Relaxed structures: R-3m NaInS2(10-11) on C2/c SrSiO3(11-1)

6 cells of NaInS2(10-11) on 2 of SrSiO3(11-1), with [01-1-1] along [1-10]; the film is strained by +3.0% and −0.7% in the plane and −0.3% along its normal. The learned potential PET-MAD placed the film on the substrate, for up to three pairs of terminations. DFT then relaxed up to 6 Å on each side of the interface, with the rest of the substrate held and the rest of the film rigid, and the same atoms of each slab alone.

The interface (36 In, 36 Na, 144 O, 72 S, 48 Si and 48 Sr atoms), relaxed in r2SCAN+rVV10:
384
Lattice="7.1017 0 0 -0.1635 21.8844 0 0 0 57.6" pbc="T T F"
O 2.866 5.192 7.047
O 2.784 16.134 7.047
O 3.139 7.919 7.948
O 3.057 18.861 7.948
Si 3.394 6.341 7.975
Si 3.312 17.284 7.975
O 5.063 6.262 8.214
O 4.981 17.205 8.214
Sr 1.751 3.675 8.522
Sr 1.669 14.617 8.522
Sr 5.389 8.805 8.575
Sr 5.307 19.747 8.575
O 0.516 9.973 8.812
O 0.434 20.915 8.812
O 6.81 4.489 9.182
O 6.728 15.431 9.182
Si 6.014 5.825 9.479
O 2.726 5.9 9.498
O 2.645 16.842 9.498
Si 5.932 16.767 9.479
O 0.778 1.711 9.711
O 0.696 12.653 9.711
Si 0.359 0.181 9.866
Si 0.277 11.123 9.866
O 6.703 7.186 9.98
O 6.621 18.128 9.98
O 5.786 0.215 10.1
O 5.704 11.157 10.1
Sr 1.844 8.245 10.165
Sr 1.762 19.187 10.165
Sr 5.508 2.799 10.497
Sr 5.426 13.741 10.497
O 5.002 5.372 10.734
O 4.921 16.314 10.734
O 3.049 3.68 10.814
O 4.089 9.213 10.756
O 2.967 14.622 10.814
O 4.007 20.155 10.756
Si 3.348 5.262 10.882
Si 3.266 16.204 10.882
Si 4.751 10.546 11.333
O 0.933 10.626 11.328
Si 4.67 21.488 11.333
O 0.851 21.568 11.328
O 4.061 0.874 11.895
O 3.979 11.816 11.895
O 2.963 6.241 12.065
O 2.881 17.183 12.065
Sr 1.945 1.974 12.248
Sr 1.863 12.917 12.248
Sr 5.394 7.397 12.375
Sr 5.313 18.34 12.375
O 6.55 2.956 12.599
O 5.778 10.067 12.553
O 6.468 13.898 12.599
O 5.696 21.01 12.553
O 0.718 8.472 12.837
Si 0.339 10.011 12.766
O 0.636 19.414 12.837
Si 0.257 20.953 12.766
O 6.49 5.61 13.625
O 6.408 16.552 13.625
Si 6.874 4.065 13.696
Si 6.792 15.007 13.696
O 0.755 0.148 13.901
O 1.429 4.017 13.916
O 0.673 11.091 13.901
O 1.347 14.959 13.916
Sr 1.819 6.657 14.123
Sr 1.737 17.6 14.123
Sr 5.349 1.146 14.221
Sr 5.268 12.088 14.221
O 4.256 7.715 14.511
O 4.175 18.657 14.511
O 3.203 2.249 14.633
O 3.121 13.191 14.633
O 6.235 3.499 15.132
O 6.153 14.441 15.132
Si 2.445 3.549 15.158
Si 2.364 14.491 15.158
Si 3.869 8.786 15.624
O 4.216 10.338 15.565
Si 3.788 19.728 15.624
O 4.135 21.28 15.565
O 3.139 4.88 15.699
O 3.058 15.822 15.699
O 2.214 8.689 15.817
O 2.133 19.631 15.817
Sr 1.861 0.386 16.095
Sr 5.371 5.857 16.095
Sr 1.779 11.328 16.095
Sr 5.289 16.799 16.095
O 1.425 3.025 16.372
O 1.343 13.967 16.372
O 0.5 6.833 16.49
O 0.418 17.776 16.49
O 6.525 1.375 16.624
Si 6.872 2.928 16.565
O 6.443 12.318 16.624
Si 6.79 13.87 16.565
Si 1.194 8.165 17.031
Si 1.112 19.107 17.031
O 4.506 8.214 17.057
O 4.424 19.157 17.057
O 0.436 9.464 17.556
O 0.354 20.407 17.556
O 6.485 3.998 17.678
O 6.403 14.941 17.678
Sr 5.392 10.568 17.968
Sr 5.31 21.51 17.968
Sr 1.82 5.056 18.066
Sr 1.739 15.998 18.066
O 2.966 0.623 18.288
O 2.211 7.697 18.272
O 2.884 11.565 18.288
O 2.129 18.639 18.272
Si 3.867 7.649 18.493
Si 3.785 18.591 18.493
O 4.251 6.104 18.564
O 4.169 17.046 18.564
O 2.921 3.267 19.323
O 2.84 14.209 19.323
Si 3.306 1.722 19.394
Si 3.224 12.664 19.394
O 4.962 1.674 19.614
O 4.207 8.748 19.599
O 4.88 12.616 19.614
O 4.125 19.69 19.599
Sr 5.352 4.315 19.82
Sr 5.271 15.257 19.82
Sr 1.699 9.745 19.919
Sr 1.617 20.688 19.919
O 0.688 5.372 20.209
O 0.606 16.315 20.209
O 6.655 10.849 20.33
O 6.573 21.791 20.33
O 2.667 1.157 20.829
O 2.585 12.099 20.829
Si 5.979 1.206 20.856
Si 5.897 12.148 20.856
Si 0.301 6.443 21.321
O 0.648 7.995 21.262
Si 0.219 17.385 21.321
O 0.566 18.938 21.262
O 6.672 2.538 21.396
O 6.591 13.48 21.396
O 5.747 6.346 21.514
O 5.666 17.288 21.514
Sr 1.802 3.514 21.792
Sr 5.312 8.985 21.792
Sr 1.72 14.456 21.792
Sr 5.23 19.927 21.792
O 4.958 0.682 22.07
O 4.876 11.624 22.07
O 4.033 4.491 22.188
O 3.952 15.433 22.188
Si 3.303 0.585 22.263
O 2.874 9.975 22.322
Si 3.221 11.527 22.263
O 2.793 20.917 22.322
Si 4.727 5.822 22.728
Si 4.646 16.764 22.728
O 0.938 5.872 22.755
O 0.856 16.814 22.755
O 3.969 7.122 23.254
O 3.888 18.064 23.254
O 2.916 1.656 23.375
O 2.835 12.598 23.375
Sr 1.823 8.225 23.666
Sr 1.742 19.167 23.666
Sr 5.353 2.713 23.764
Sr 5.272 13.656 23.764
O 5.744 5.354 23.97
O 6.417 9.223 23.986
O 5.662 16.296 23.97
O 6.336 20.165 23.986
Si 0.298 5.306 24.19
Si 0.217 16.248 24.19
O 0.682 3.761 24.261
O 0.601 14.704 24.261
O 6.357 11.849 24.991
O 6.465 0.905 25.067
Si 6.733 10.314 25.097
Si 6.693 21.24 25.111
O 0.634 6.396 25.308
O 1.286 10.235 25.311
O 0.549 17.378 25.273
O 1.248 21.215 25.32
Sr 1.827 2 25.529
Sr 1.686 12.881 25.488
Sr 5.218 7.427 25.614
Sr 5.153 18.323 25.666
O 4.233 3.152 25.818
O 3.032 19.457 25.992
O 3.051 8.474 26.05
O 4.338 14.097 26.083
O 6.096 9.684 26.501
Si 2.284 20.749 26.541
Si 2.297 9.791 26.558
O 6.107 20.637 26.561
Si 3.897 4.146 27.009
O 2.973 11.14 27.04
O 2.105 14.963 27.047
O 3.141 0.201 27.072
O 4.201 5.718 27.097
Si 3.765 15.151 27.129
O 4.004 16.737 27.113
O 2.237 4.06 27.178
Sr 1.698 6.663 27.417
Sr 1.58 17.567 27.4
Sr 5.448 1.158 27.467
Sr 5.125 12.119 27.644
O 0.323 13.093 27.656
O 1.305 9.25 27.794
O 1.317 20.184 27.791
Si 6.726 9.208 27.975
Si 6.756 20.18 28.043
O 0.611 2.231 28.076
O 6.404 7.643 28.107
Si 0.902 14.512 28.121
O -0.009 15.8 28.227
O 6.335 18.658 28.248
O 4.64 3.486 28.338
Si 1.347 3.585 28.508
O 4.207 14.731 28.699
O 0.597 4.904 29.025
O 6.36 10.364 28.977
O 6.469 21.367 29.054
Sr 1.924 0.473 29.449
Sr 5.475 5.777 29.414
Sr 1.353 11.542 29.364
O 1.736 14.22 29.493
O 2.496 3.232 29.645
Sr 5.546 16.761 29.6
O 4.274 1.248 29.718
O 3.614 12.402 29.71
Si 4.11 2.832 29.808
Si 3.309 13.964 29.881
O 5.052 3.636 30.814
Na 5.842 0.081 31.059
Na 1.458 4.69 31.345
O 3.535 14.566 31.334
S -0.086 13.033 31.656
S 0.681 16.901 31.739
Na 4.383 12.223 31.798
S 1.444 20.681 31.944
S 3.779 6.207 31.996
S 5.277 9.659 32.022
S 2.456 2.36 32.374
In 1.728 14.707 32.684
In 4.575 3.865 32.905
In 2.203 18.46 33.047
In 5.732 7.535 33.132
In 0.083 11.038 33.122
In 3.325 0.208 33.219
S 6.863 5.266 33.562
S 4.418 19.847 33.629
S 5.661 1.539 33.663
S 1.071 8.828 33.828
S 2.468 12.478 33.864
S 3.456 16.309 33.868
Na 6.033 17.393 34.212
Na 3.619 10.061 34.441
Na -0.139 21.093 34.439
Na 2.385 6.492 34.46
Na 1.05 2.832 34.585
Na 4.849 13.951 34.586
S 0.254 15.08 35.216
S 3.806 4.178 35.387
S 6.138 11.508 35.379
S 1.244 18.793 35.371
S 4.919 7.798 35.487
S 2.552 0.46 35.554
In 4.773 1.865 36.171
In 5.945 5.517 36.201
In 0.055 9.195 36.206
In 1.217 12.86 36.151
In 2.281 16.446 36.164
In 3.491 20.061 36.209
S 6.932 3.246 37.022
S 0.987 6.893 37.022
S 2.143 10.541 37.022
S 3.3 14.188 37.022
S 4.456 17.835 37.022
S 5.613 21.483 37.022
Na 1.211 0.875 37.807
Na 2.368 4.522 37.807
Na 3.524 8.17 37.807
Na 4.681 11.817 37.807
Na 5.837 15.465 37.807
Na -0.108 19.112 37.807
S 3.747 2.155 38.593
S 4.904 5.802 38.593
S 6.06 9.449 38.593
S 0.115 13.097 38.593
S 1.271 16.744 38.593
S 2.428 20.392 38.593
In 5.897 3.539 39.426
In -0.049 7.186 39.426
In 1.108 10.834 39.426
In 2.264 14.481 39.426
In 3.42 18.128 39.426
In 4.577 21.776 39.426
S 6.888 1.273 40.264
S 0.943 4.92 40.264
S 2.099 8.568 40.264
S 3.255 12.215 40.264
S 4.412 15.863 40.264
S 5.568 19.51 40.264
Na 2.323 2.55 41.048
Na 3.479 6.197 41.048
Na 4.636 9.845 41.048
Na 5.792 13.492 41.048
Na 6.949 17.139 41.048
Na 1.003 20.787 41.048
S 3.703 0.182 41.834
S 4.859 3.829 41.834
S 6.015 7.477 41.834
S 0.07 11.124 41.834
S 1.226 14.771 41.834
S 2.383 18.419 41.834
In 5.852 1.566 42.668
In 7.008 5.213 42.668
In 1.063 8.861 42.668
In 2.219 12.508 42.668
In 3.376 16.156 42.668
In 4.532 19.803 42.668
S 0.898 2.947 43.505
S 2.054 6.595 43.505
S 3.211 10.242 43.505
S 4.367 13.89 43.505
S 5.523 17.537 43.505
S 6.68 21.184 43.505
Na 2.279 0.577 44.29
Na 3.435 4.224 44.29
Na 4.591 7.872 44.29
Na 5.748 11.519 44.29
Na 6.904 15.166 44.29
Na 0.959 18.814 44.29
S 4.814 1.856 45.076
S 5.971 5.504 45.076
S 0.025 9.151 45.076
S 1.182 12.799 45.076
S 2.338 16.446 45.076
S 3.495 20.093 45.076
In 6.932 3.231 45.894
In 1.001 6.871 45.914
In 2.143 10.525 45.894
In 3.314 14.166 45.914
In 4.456 17.82 45.894
In 5.627 21.46 45.914
S 2.03 4.554 46.649
S 4.343 11.849 46.649
S 6.655 19.144 46.649
S 0.898 0.95 46.65
S 3.211 8.245 46.65
S 5.524 15.54 46.65
Na 3.373 2.191 47.644
Na 5.686 9.486 47.644
Na 0.897 16.781 47.644
Na 4.593 5.924 47.659
Na 6.906 13.219 47.659
Na 2.117 20.514 47.659
S 0.059 7.169 48.345
S 2.372 14.463 48.345
S 4.685 21.758 48.345
S 5.933 3.492 48.41
S 1.144 10.787 48.41
S 3.457 18.081 48.41
In 0.055 1.197 49.026
In 1.157 4.899 49.013
In 2.368 8.492 49.026
In 3.47 12.194 49.013
In 4.681 15.787 49.026
In 5.782 19.488 49.013
S 1.779 2.73 50.125
S 2.999 6.298 50.081
S 4.092 10.024 50.125
S 5.312 13.593 50.081
S 6.404 17.319 50.125
S 0.523 20.888 50.081
Na 4.213 3.915 50.529
Na 6.526 11.21 50.529
Na 1.737 18.504 50.529

The strained slab of R-3m NaInS2(10-11) alone (36 In, 36 Na and 72 S atoms), relaxed in r2SCAN+rVV10:
144
Lattice="7.1017 0 0 -0.1635 21.8844 0 0 0 32" pbc="T T F"
Na 1.606 4.826 6.457
Na 3.918 12.12 6.457
Na 6.231 19.416 6.457
S 4.028 6.021 6.946
S 6.34 13.316 6.946
S 1.552 20.611 6.946
S 2.825 2.442 6.972
S 5.137 9.737 6.972
S 0.348 17.032 6.972
In 3.454 0.249 8.031
In 4.655 3.85 8.04
In 5.767 7.545 8.031
In 6.968 11.145 8.04
In 0.977 14.839 8.031
In 2.179 18.44 8.04
S 6.987 5.259 8.637
S 2.197 12.553 8.638
S 4.51 19.848 8.637
S 5.754 1.581 8.707
S 0.965 8.876 8.707
S 3.277 16.171 8.706
Na 1.212 2.817 9.375
Na 2.438 6.553 9.4
Na 3.528 10.114 9.377
Na 4.751 13.847 9.4
Na 5.839 17.409 9.377
Na -0.038 21.142 9.401
S 2.598 0.513 10.397
S 3.782 4.198 10.4
S 4.911 7.807 10.398
S 6.095 11.492 10.4
S 0.122 15.102 10.398
S 1.306 18.787 10.4
In 4.809 1.879 11.137
In 0.02 9.174 11.137
In 2.333 16.468 11.137
In 5.978 5.522 11.152
In 1.189 12.817 11.152
In 3.502 20.111 11.152
S 6.939 3.245 11.974
S 0.994 6.893 11.974
S 2.15 10.54 11.974
S 3.307 14.188 11.974
S 4.463 17.835 11.974
S 5.619 21.482 11.974
Na 1.218 0.875 12.759
Na 2.374 4.522 12.759
Na 3.531 8.17 12.759
Na 4.687 11.817 12.759
Na 5.844 15.464 12.759
Na -0.102 19.112 12.759
S 3.754 2.154 13.545
S 4.91 5.802 13.545
S 6.067 9.449 13.545
S 0.122 13.096 13.545
S 1.278 16.744 13.545
S 2.434 20.391 13.545
In 5.903 3.539 14.379
In -0.042 7.186 14.379
In 1.114 10.833 14.379
In 2.271 14.481 14.379
In 3.427 18.128 14.379
In 4.583 21.776 14.379
S 6.894 1.273 15.216
S 0.949 4.92 15.216
S 2.106 8.567 15.216
S 3.262 12.215 15.216
S 4.418 15.862 15.216
S 5.575 19.51 15.216
Na 2.33 2.549 16.001
Na 3.486 6.197 16.001
Na 4.643 9.844 16.001
Na 5.799 13.492 16.001
Na 6.955 17.139 16.001
Na 1.01 20.786 16.001
S 3.71 0.181 16.786
S 4.866 3.829 16.786
S 6.022 7.476 16.786
S 0.077 11.124 16.786
S 1.233 14.771 16.786
S 2.39 18.418 16.786
In 5.859 1.566 17.62
In 7.015 5.213 17.62
In 1.07 8.861 17.62
In 2.226 12.508 17.62
In 3.382 16.155 17.62
In 4.539 19.803 17.62
S 0.904 2.947 18.458
S 2.061 6.595 18.458
S 3.217 10.242 18.458
S 4.374 13.889 18.458
S 5.53 17.537 18.458
S 6.686 21.184 18.458
Na 2.285 0.577 19.242
Na 3.442 4.224 19.242
Na 4.598 7.871 19.242
Na 5.754 11.519 19.242
Na 6.911 15.166 19.242
Na 0.965 18.814 19.242
S 4.821 1.856 20.028
S 5.978 5.503 20.028
S 0.032 9.151 20.028
S 1.189 12.798 20.028
S 2.345 16.446 20.028
S 3.501 20.093 20.028
In 6.939 3.23 20.846
In 2.15 10.525 20.846
In 4.463 17.82 20.846
In 1.008 6.871 20.866
In 3.321 14.165 20.866
In 5.634 21.46 20.866
S 0.905 0.95 21.602
S 2.037 4.554 21.601
S 3.218 8.245 21.602
S 4.349 11.848 21.601
S 5.531 15.539 21.602
S 6.662 19.143 21.601
Na 3.38 2.191 22.596
Na 4.6 5.924 22.611
Na 5.692 9.486 22.596
Na 6.913 13.219 22.611
Na 0.903 16.78 22.596
Na 2.124 20.513 22.611
S 0.066 7.168 23.298
S 2.379 14.463 23.298
S 4.692 21.758 23.298
S 5.939 3.491 23.362
S 1.15 10.786 23.362
S 3.463 18.081 23.362
In 0.062 1.197 23.978
In 1.163 4.899 23.965
In 2.375 8.492 23.978
In 3.476 12.193 23.965
In 4.687 15.787 23.978
In 5.789 19.488 23.965
S 3.006 6.298 25.033
S 5.318 13.593 25.033
S 0.529 20.888 25.033
S 1.786 2.729 25.077
S 4.098 10.024 25.077
S 6.411 17.319 25.077
Na 4.22 3.914 25.481
Na 6.533 11.209 25.481
Na 1.744 18.504 25.481
